Relaxed point defects in Cu2CdSnS4 (I-42m)

Each is one defect in a periodic cell, named by the atoms that it adds and removes. Nearby atoms may have rearranged, and its site needn't be the most stable one. Unless it was free, the lattice is the bulk crystal's, which may come from another functional.

Sn in place of one Cu atom (Cd6Cu11S24Sn7, charge +1), relaxed in r2SCAN:
48
Lattice="2.791 -8.3731 -5.4411 2.791 8.3731 -5.4411 8.3731 -2.791 5.4411" pbc="T T T"
Cu 5.578 -2.78 -8.165
S 6.985 -4.211 -7.045
S 9.781 -1.403 -7.03
S 4.263 -1.296 -7.009
S 4.044 4.402 -6.775
S 7.213 1.076 -6.648
Sn 5.652 -5.554 -5.553
Sn 11.05 0.002 -5.536
Cd 8.364 -2.791 -5.443
Sn 5.582 -0.132 -5.317
Cd 2.729 2.74 -5.321
Cd 8.443 2.828 -5.28
S 4.466 -3.915 -4.193
S 12.253 -1.576 -4.13
S 6.884 -6.91 -3.945
S 9.745 -4.289 -3.929
S 4.272 1.335 -3.894
S 9.889 1.317 -3.858
S 6.91 4.257 -3.902
S 4.169 6.991 -3.923
S 7.009 -1.385 -3.816
Cu 5.621 -8.418 -2.81
Sn 2.88 -5.628 -2.741
Cu 8.329 -5.619 -2.723
Cu 11.043 -2.879 -2.672
Cu 2.793 0.012 -2.727
Cu 8.415 0.01 -2.69
Cu 5.621 2.767 -2.718
Cu 5.648 -2.758 -2.591
S 9.687 -7.061 -1.551
S 1.445 1.466 -1.551
S 9.678 4.121 -1.57
S 7.026 -4.189 -1.471
S 4.127 -1.437 -1.516
S 9.731 -1.45 -1.481
S 7.043 1.433 -1.521
Cd 11.073 -5.499 -0.155
Sn 8.354 -2.783 0.011
Cd 5.584 0.023 -0.006
Sn 8.365 2.796 0.002
Sn 2.8 -2.709 0.074
S 9.744 -4.119 1.503
S 7.012 -1.431 1.518
S 9.692 1.472 1.559
Cu 8.373 -5.51 2.667
Cu 5.59 -2.787 2.699
Cu 8.365 -0.001 2.704
Cd 8.373 -2.824 5.314

Sn in place of one Cu atom (Cd6Cu11S24Sn7, charge +2, atomic moments summing to 0.8 μB), relaxed in r2SCAN:
48
Lattice="2.791 -8.3731 -5.4411 2.791 8.3731 -5.4411 8.3731 -2.791 5.4411" pbc="T T T"
Cu 5.586 -2.786 -8.169
S 6.967 -4.215 -7.022
S 9.778 -1.383 -7.004
S 4.263 -1.328 -6.997
S 7.093 1.208 -6.788
S 4.08 4.366 -6.794
Sn 5.671 -5.611 -5.546
Cd 8.372 -2.81 -5.44
Sn 5.547 -0.095 -5.343
S 4.417 -4.015 -4.103
S 12.317 -1.557 -4.076
S 6.92 -6.919 -3.924
S 9.775 -4.277 -3.926
S 6.988 -1.361 -3.869
S 9.853 1.312 -3.876
S 4.266 1.35 -3.885
S 6.923 4.24 -3.89
S 4.196 6.961 -3.919
Cu 5.61 -8.404 -2.785
Sn 2.799 -5.585 -2.762
Cu 8.354 -5.6 -2.711
Cu 11.068 -2.879 -2.671
Cu 2.787 0.015 -2.732
Cu 8.394 -0.001 -2.69
Cu 5.617 2.78 -2.7
Cu 5.643 -2.739 -2.642
S 1.439 1.46 -1.553
S 9.682 4.127 -1.555
S 9.711 -7.057 -1.546
S 7.027 -4.164 -1.498
S 9.726 -1.453 -1.497
S 4.131 -1.425 -1.524
S 7.043 1.434 -1.523
Sn 8.28 -8.352 -0.089
Cd 11.075 -5.5 -0.123
Sn 8.358 -2.784 0.012
Cd 5.603 0.013 -0.004
Sn 8.371 2.783 0.001
Cd 5.661 -5.526 0.125
Sn 2.849 -2.71 0.079
Cd 11.077 -0.073 0.123
S 9.73 -4.132 1.518
S 7.019 -1.438 1.525
S 9.704 1.47 1.558
Cu 8.351 -5.536 2.688
Cu 5.582 -2.779 2.703
Cu 8.37 0 2.694
Cd 8.414 -2.858 5.315

Sn in place of one Cd atom (Cd5Cu12S24Sn7, charge +2), loosely relaxed in r2SCAN:
48
Lattice="2.791 -8.3731 -5.4411 2.791 8.3731 -5.4411 8.3731 -2.791 5.4411" pbc="T T T"
Cu 5.593 -2.771 -8.16
Cu 8.361 -0.007 -8.164
Cu 5.566 2.768 -8.147
S 6.911 -4.247 -6.98
S 9.801 -1.368 -6.977
S 4.24 -1.34 -6.96
S 4.213 4.223 -6.969
S 6.926 1.337 -6.943
Sn 5.605 -5.547 -5.389
Cd 8.343 -2.791 -5.438
Sn 13.94 -2.79 -5.438
Sn 5.577 -0.007 -5.416
Cd 8.372 2.786 -5.429
S 4.199 6.968 -3.96
S 6.939 -6.945 -3.927
S 4.208 -4.236 -3.905
S 9.807 -4.22 -3.912
S 12.536 -1.381 -3.949
S 6.93 -1.347 -3.903
S 9.828 1.335 -3.896
S 4.23 1.356 -3.899
S 6.918 4.247 -3.896
Cu 8.368 -5.58 -2.719
Cu 5.582 -2.791 -2.727
Cu 11.17 -2.788 -2.722
Cu 2.781 0.014 -2.727
Cu 8.364 -0.001 -2.716
Cu 5.588 2.79 -2.725
S 9.734 -7.027 -1.541
S 7.009 -4.153 -1.523
S 4.144 -1.434 -1.543
S 9.733 -1.447 -1.536
S 1.401 1.393 -1.498
S 7.049 1.468 -1.541
S 9.758 4.166 -1.494
Sn 8.329 -8.327 -0.06
Sn 2.838 -2.829 -0.061
Cd 11.162 -5.571 -0.006
Sn 8.378 -2.807 -0.03
Cd 5.599 0.003 -0.026
Cd 11.156 -0.025 0.003
Sn 8.337 2.747 0.068
S 9.719 -4.13 1.513
S 7.036 -1.45 1.496
S 9.742 1.433 1.549
Cu 8.37 -5.564 2.711
Cu 5.6 -2.794 2.701
Cu 8.383 -0.023 2.717
